Relaxed crystal structures

HfTe3 (P21/m), relaxed in vdW-DF-cx:
{"group": "P2_1/m", "cell": {"a": 5.894, "b": 3.847, "c": 9.987, "beta": 98.18}, "sites": [["Hf", "2e", 0.2095, 0.25, 0.3303], ["Te", "2e", 0.0768, 0.25, 0.8346], ["Te", "2e", 0.5901, 0.25, 0.8405], ["Te", "2e", 0.7357, 0.25, 0.4447]]}

YTe3 (Cmcm), relaxed in vdW-DF-cx:
{"group": "Cmcm", "cell": {"a": 4.289, "b": 25.297, "c": 4.302}, "sites": [["Y", "4c", 0, 0.8309, 0.25], ["Te", "4c", 0, 0.0711, 0.25], ["Te", "4c", 0, 0.4288, 0.25], ["Te", "4c", 0, 0.7056, 0.25]]}

ScTe3 (P21/m), relaxed in vdW-DF-cx:
{"group": "P2_1/m", "cell": {"a": 5.911, "b": 3.721, "c": 10.42, "beta": 98.24}, "sites": [["Sc", "2e", 0.2102, 0.25, 0.3418], ["Te", "2e", 0.0869, 0.25, 0.8242], ["Te", "2e", 0.6253, 0.25, 0.8546], ["Te", "2e", 0.7268, 0.25, 0.4408]]}

TiTe3 (P21/m), relaxed in vdW-DF-cx:
{"group": "P2_1/m", "cell": {"a": 5.867, "b": 3.679, "c": 9.794, "beta": 98.16}, "sites": [["Ti", "2e", 0.2115, 0.25, 0.33], ["Te", "2e", 0.071, 0.25, 0.8312], ["Te", "2e", 0.5896, 0.25, 0.8375], ["Te", "2e", 0.7358, 0.25, 0.4484]]}

ThTe3 (P21/m), relaxed in vdW-DF-cx:
{"group": "P2_1/m", "cell": {"a": 6.152, "b": 4.356, "c": 10.318, "beta": 97.93}, "sites": [["Th", "2e", 0.2141, 0.25, 0.3391], ["Te", "2e", 0.0648, 0.25, 0.8328], ["Te", "2e", 0.6108, 0.25, 0.8482], ["Te", "2e", 0.7343, 0.25, 0.4333]]}

LaTe3 (P21/m), relaxed in vdW-DF-cx:
{"group": "P2_1/m", "cell": {"a": 6.255, "b": 4.436, "c": 9.966, "beta": 98.33}, "sites": [["La", "2e", 0.2229, 0.25, 0.3486], ["Te", "2e", 0.0703, 0.25, 0.8277], ["Te", "2e", 0.6622, 0.25, 0.8976], ["Te", "2e", 0.7298, 0.25, 0.4142]]}

PaTe3 (P21/m), relaxed in vdW-DF-cx:
{"group": "P2_1/m", "cell": {"a": 6.105, "b": 4.137, "c": 9.898, "beta": 98.91}, "sites": [["Pa", "2e", 0.2065, 0.25, 0.3269], ["Te", "2e", 0.0887, 0.25, 0.8401], ["Te", "2e", 0.5835, 0.25, 0.842], ["Te", "2e", 0.7342, 0.25, 0.4383]]}
